Relaxed structures: amorphous Fe73Co16B11

A learned potential made each cell by melting and quenching, and DFT then relaxed it at 0 K.

A cell of the glass, with its volume free (B11Co15Fe71), relaxed in r2SCAN:
97
Lattice="10.255 0 0 0 10.255 0 0 0 10.255" pbc="T T T"
Fe 9.093 1.594 0.053
Fe 0.447 5.268 0.22
B 7.233 8.916 0.207
Fe 2.338 0.877 0.264
Fe 0.968 2.799 0.334
B 5.071 4.187 0.329
Fe 9.228 7.577 0.609
Fe 4.562 2.132 0.733
Fe 2.861 4.049 0.655
Fe 6.9 3.044 0.821
Fe 5.208 8.285 0.783
Fe 3.767 6.234 0.934
Fe 8.361 5.345 1.028
Fe 6.13 5.723 1.178
Fe 1.411 7.177 1.224
Fe 8.703 9.898 1.376
Fe 6.26 0.138 1.544
B 1.805 9.474 1.546
Co 9.413 3.462 1.667
Fe 3.798 0.033 1.833
Fe 0.521 1.098 2.009
Fe 7.289 7.969 2.185
Fe 4.635 4.099 2.41
Fe 8.159 1.734 2.536
Co 2.923 2.141 2.537
Fe 1.437 3.97 2.567
Fe 3.093 8.16 2.592
Fe 0.142 8.704 2.643
Fe 10.226 6.018 2.893
Co 5.174 6.894 2.868
Fe 7.017 3.814 3.117
Fe 5.607 1.795 3.236
Fe 2.934 5.832 3.276
Fe 5.154 9.313 3.388
Co 7.891 5.986 3.473
Co 1.897 10.084 3.642
Co 7.325 10.025 3.734
Fe 9.554 0.407 3.934
Fe 9.481 3.725 3.975
Fe 1.185 2.125 4.253
Co 1.359 7.402 4.443
Co 8.964 8.018 4.443
Fe 5.518 5.373 4.522
Fe 3.807 0.843 4.592
Co 6.583 7.837 4.609
Fe 3.542 3.472 4.689
B 0.422 9.187 4.822
Fe 3.991 7.818 4.909
Fe 1.313 4.685 5.008
Fe 7.984 1.884 5.184
Fe 7.584 4.328 5.357
B 7.53 6.37 5.522
Co 3.453 5.758 5.581
Fe 9.657 6.025 5.565
Fe 5.567 2.362 5.715
Fe 2.409 9.409 5.894
Fe 5.557 9.462 5.923
Fe 8.218 9.824 6.012
Fe 0.284 0.624 6.159
Fe 2.274 1.966 6.33
Fe 9.821 3.39 6.467
Fe 5.733 6.876 6.745
Co 0.069 8.438 6.664
Fe 1.85 6.941 6.798
Co 5.238 4.545 6.903
Fe 8.058 7.733 7.034
B 4.028 2.907 7.064
Fe 4.216 0.696 7.193
Fe 2.407 4.276 7.16
Co 7.411 3.18 7.263
Fe 6.645 0.856 7.412
Fe 8.086 5.449 7.428
B 3.737 6.022 7.542
Fe 3.786 8.245 7.677
Fe 8.847 1.326 7.832
Fe 0.271 5.347 7.848
B 0.065 10.026 8.088
Fe 2.12 10.095 8.22
Fe 0.746 1.94 8.352
Fe 6.133 8.871 8.363
Fe 5.474 2.514 8.65
Fe 3.021 2.245 8.777
Fe 3.992 4.368 8.906
Fe 0.39 7.617 8.912
Fe 8.576 9.336 8.887
B 7.524 2.487 9.104
B 1.682 4.062 9.091
Co 2.379 6.168 9.121
Fe 4.98 6.562 9.114
Fe 9.194 3.742 9.156
Fe 6.722 4.637 9.208
B 9.036 5.949 9.309
Fe 4.532 0.091 9.515
Fe 7.25 7.05 9.587
Co 6.956 0.688 9.769
Fe 2.895 8.523 10.121
Fe 0.455 9.647 10.236

A cell of the glass, with its volume free (B11Co17Fe75), relaxed in r2SCAN:
103
Lattice="10.4733 0 0 0 10.4733 0 0 0 10.4733" pbc="T T T"
Fe 6.727 3.519 0.042
Fe 9.541 3.826 0.125
Fe 1.43 7.454 0.086
Fe 4.059 7.496 0.131
Fe 10.322 1.217 0.173
Fe 2.054 2.226 0.502
Fe 1.566 4.477 0.455
Fe 7.664 5.675 0.672
Co 1.986 10.294 0.668
Fe 4.059 3.578 0.919
Fe 6.347 7.898 0.905
Fe 8.033 1.838 1.074
Fe 5.189 5.678 1.247
Fe 10.318 5.887 1.181
Fe 4.632 9.637 1.257
Co 5.583 1.643 1.433
Fe 10.396 9.405 1.365
Fe 8.616 7.806 1.6
Fe 7.308 10.194 1.849
Fe 2.695 6.074 1.855
Co 2.557 8.503 1.947
B 1.026 1.007 2.07
Fe 0.251 3.039 2.165
Fe 8.511 3.902 2.274
Fe 3.18 0.937 2.494
Fe 6.11 3.735 2.466
B 8.815 6.004 2.471
B 1.094 4.956 2.628
Fe 2.707 3.578 2.797
Co 4.742 7.599 2.807
Fe 9.599 0.995 2.888
Fe 6.909 5.898 3.127
Fe 0.574 7.319 3.098
Fe 5.337 0.159 3.275
Fe 6.852 8.371 3.304
Fe 7.245 1.845 3.465
Fe 4.27 5.329 3.526
Fe 9.162 9.292 3.514
Fe 1.212 9.791 3.503
B 2.903 7.23 3.694
Co 4.587 2.497 3.923
Fe 9.889 5.007 3.907
B 1.063 3.771 4.042
B 7.283 10.256 4.043
Fe 1.519 1.735 4.14
B 7.644 3.864 4.122
Fe 3.463 9.204 4.179
Fe 8.799 7.034 4.34
Co 1.913 5.658 4.406
Fe 9.56 2.713 4.623
B 5.912 1.022 5.02
B 10.359 8.451 4.962
Fe 5.735 4.528 5.195
Co 6.569 6.937 5.215
Fe 5.684 9.291 5.188
Fe 10.446 0.146 5.343
Co 3.685 0.735 5.353
Fe 3.037 3.806 5.37
Co 1.845 8.038 5.438
Fe 4.159 6.836 5.613
Fe 8.19 0.713 5.658
Fe 7.006 2.652 5.686
Fe 8.166 8.903 5.663
Fe 8.271 4.948 5.819
Fe 0.112 6.473 5.953
Fe 0.655 4.109 6.128
Fe 4.688 2.504 6.539
Co 1.41 1.879 6.569
Fe 3.898 9.086 6.84
Co 2.356 5.772 6.855
Fe 5.981 0.405 7.041
Fe 9.084 2.9 6.99
Fe 1.723 10.044 7.049
Co 10.235 8.672 7.079
Fe 6.411 5.812 7.245
Co 6.237 8.253 7.177
Co 4.374 4.715 7.337
B 9.699 4.978 7.304
Fe 8.579 7 7.293
B 7.7 1.371 7.58
Fe 9.929 0.748 7.807
Fe 6.653 3.349 7.94
Fe 3.801 0.803 7.968
Fe 1.708 7.655 7.998
Fe 8.032 9.637 8.03
Fe 2.39 3.551 8.062
Fe 4.414 7.112 8.191
Co 0.205 3.124 8.678
Fe 8.322 4.959 8.818
Fe 0.572 5.522 8.769
Co 1.704 1.101 8.952
Fe 4.477 2.955 9.109
Fe 7.062 7.302 9.218
Fe 5.468 9.318 9.209
Fe 8.5 2.13 9.268
Fe 2.993 9.31 9.283
Fe 0.394 9.494 9.295
Fe 5.612 5.301 9.438
Fe 6.325 1.113 9.475
Fe 3.083 5.544 9.5
Fe 9.484 7.49 9.672
Co 4.021 0.962 10.337
Fe 8.451 9.839 10.297

A cell of the glass, with its volume free (B11Co15Fe71), relaxed in r2SCAN:
97
Lattice="10.2461 0 0 0 10.2461 0 0 0 10.2461" pbc="T T T"
Fe 0.537 6.421 0.012
Co 7.613 3.554 0.053
Co 8.568 8.057 0.231
Fe 3.092 2.522 0.343
Fe 0.413 9.073 0.318
Fe 8.297 5.831 0.398
Fe 4.86 4.562 0.451
Fe 2.539 5.155 0.501
Fe 4.425 8.658 0.508
Fe 7.509 1.231 0.618
Fe 0.101 1.525 0.734
Fe 2.305 0.187 1.147
Fe 9.943 4.34 1.064
Co 2.229 7.584 1.139
Fe 6.833 9.273 1.15
B 6.571 5.204 1.187
Fe 4.914 0.768 1.377
Fe 6.145 2.92 1.77
Fe 4.304 6.594 2.011
Fe 1.428 3.201 2.092
Fe 9.091 9.814 2.107
Fe 9.665 6.928 2.235
Fe 6.997 7.047 2.223
B 3.309 8.874 2.245
B 3.049 1.822 2.392
Fe 3.709 3.99 2.47
Fe 9.045 2.345 2.567
Fe 7.999 4.61 2.604
Fe 1.835 5.769 2.785
Fe 1.127 8.756 2.809
Co 5.225 9.014 2.883
Fe 7.069 0.875 3.177
Fe 0.987 1.084 3.189
Fe 5.756 4.973 3.174
Fe 4.875 1.8 3.547
Fe 3.101 0.124 3.635
Fe 10.098 4.654 3.6
B 6.719 3.054 3.777
B 9.546 8.497 3.927
Fe 7.493 8.872 3.972
Fe 3.124 7.875 4.065
Fe 2.666 2.811 4.254
Fe 5.587 7.102 4.341
Fe 8.228 6.543 4.374
Fe 0.502 6.937 4.53
Fe 9.393 0.345 4.599
Fe 3.64 5.626 4.658
Co 0.445 2.756 4.806
Fe 8.461 2.662 4.88
Fe 4.952 3.656 5.012
Fe 1.063 9.241 5.141
Fe 5.232 9.662 5.094
Co 7.078 4.549 5.287
B 3.136 9.455 5.457
Fe 6.427 1.768 5.564
Fe 1.487 5.175 5.581
Fe 3.972 1.38 5.828
Fe 1.58 1.164 6.034
Fe 9.509 4.603 6.012
Fe 9.159 8.141 6.028
Fe 6.548 8.059 6.295
Fe 3.018 3.684 6.431
Fe 7.764 10.125 6.357
Fe 4.102 7.725 6.501
Co 5.203 5.533 6.727
Fe 1.68 7.501 6.709
B 10.131 6.36 6.764
Co 9.418 1.514 6.924
B 3.162 5.796 6.91
Fe 7.846 6.194 6.981
Fe 5.394 3.051 7.325
Fe 0.816 3.166 7.363
Fe 7.816 3.502 7.358
Fe 0.204 9.612 7.429
Fe 2.904 9.836 7.387
Co 5.365 0.425 7.521
Fe 3.212 1.994 8.08
B 6.09 6.98 8.077
Fe 1.477 5.57 8.151
Fe 7.265 1.381 8.337
Co 9.731 7.498 8.406
Co 4.888 8.645 8.507
Fe 3.677 4.252 8.636
Fe 9.324 4.977 8.647
Fe 7.25 8.874 8.552
Fe 6.439 4.985 8.838
B 7.757 6.802 8.933
Fe 1.266 0.899 8.956
Fe 3.996 6.529 9.007
Co 9.32 2.518 9.143
Fe 2.21 8.341 9.113
Fe 9.032 0.056 9.357
Co 3.751 0.276 9.502
Fe 5.351 2.268 9.6
Co 1.161 3.587 9.624
B 5.863 0.089 9.693
Co 6.099 6.988 10.229

A cell of the glass, with its volume free (B11Co17Fe75), relaxed in r2SCAN:
103
Lattice="10.4883 0 0 0 10.4883 0 0 0 10.4883" pbc="T T T"
Fe 8.916 6.342 0.03
B 3.665 2.633 0.218
Fe 1.936 3.857 0.186
Fe 0.788 7.617 0.209
Fe 0.346 2.03 0.287
Fe 3.29 8.824 0.284
Fe 9.14 3.833 0.416
Fe 4.917 0.495 0.526
Fe 0.965 10.145 0.452
Co 6.891 4.807 0.667
Fe 4.743 6.692 0.668
Fe 7.271 10.078 0.841
Co 9.462 8.93 1.035
Fe 5.568 2.846 1.126
Fe 0.399 5.383 1.109
Fe 7.144 7.315 1.337
Fe 3.904 4.53 1.734
Fe 9.199 0.866 2.003
Co 2.734 2.398 2.088
Co 2.362 6.544 2.117
Fe 5.39 9.041 2.098
B 3.54 8.184 2.188
B 1.888 4.34 2.333
Fe 0.031 3.171 2.358
Fe 1.434 8.682 2.361
Fe 3.261 10.395 2.448
Co 1.033 0.77 2.535
Fe 8.664 5.188 2.511
Fe 9.904 7.218 2.519
Fe 6.472 1 2.632
Fe 7.82 2.957 2.63
Co 7.867 9.147 2.86
Fe 6.017 4.672 2.96
Fe 4.944 6.755 2.961
B 4.871 0.119 3.572
Fe 0.553 5.354 3.556
Fe 4.577 2.444 3.761
Fe 7.507 7.042 3.778
Fe 9.931 9.243 3.877
Fe 3.183 5.254 4.06
Fe 1.605 3.355 4.213
Fe 3.563 8.209 4.236
Fe 8.062 0.502 4.404
Fe 10.42 1.316 4.451
Fe 6.115 9.178 4.472
Fe 1.685 9.763 4.458
Fe 9.632 3.61 4.626
Fe 7.601 4.816 4.723
Fe 1.355 7.292 4.679
B 5.886 0.863 4.752
Fe 2.517 1.444 4.873
Fe 7.017 2.558 5.144
Fe 9.454 6.38 5.144
Co 5.588 6.706 5.1
Fe 5.245 4.434 5.323
Fe 4.091 10.396 5.48
Fe 8.081 8.496 5.682
B 9.483 10.216 5.686
Fe 3.109 3.638 6.135
Fe 0.928 5.168 6.076
Fe 3.386 6.267 6.299
Co 10.467 8.393 6.285
Fe 0.829 0.153 6.516
Fe 9.087 1.689 6.494
Fe 4.899 2.043 6.473
Fe 4.831 8.432 6.465
B 6.922 4.103 6.62
Fe 2.49 8.683 6.552
Fe 6.632 0.265 6.671
Fe 0.881 2.771 6.733
Co 9.032 4.248 6.745
Fe 7.218 6.121 6.698
Co 2.918 0.958 7.315
B 5.311 6.56 7.262
Fe 8.762 9.851 7.588
Fe 5.097 4.506 7.744
Co 1.301 7.053 7.781
Fe 6.631 8.35 7.824
Co 6.981 2.607 7.863
Co 9.014 7.009 7.858
Fe 2.384 4.945 8.172
B 8.246 1.2 8.31
Fe 4.42 9.985 8.404
Fe 2.873 2.756 8.637
Fe 3.929 7.368 8.582
Fe 0.676 1.022 8.669
Co 9.466 2.777 8.712
Fe 7.952 4.66 8.801
Fe 2.095 9.344 8.767
B 0.915 3.269 8.914
Fe 10.339 8.796 8.924
Fe 0.056 5.228 8.981
Fe 6.705 0.091 9.077
Fe 5.047 1.998 9.1
Fe 6.333 6.347 9.266
B 6.211 3.699 9.549
Fe 8.048 8.438 9.66
Fe 9.175 0.298 9.94
Co 4.364 4.498 9.953
Co 2.818 0.828 10.054
Co 5.645 8.64 10.131
Fe 2.538 6.147 10.216
Fe 7.527 2.119 10.368
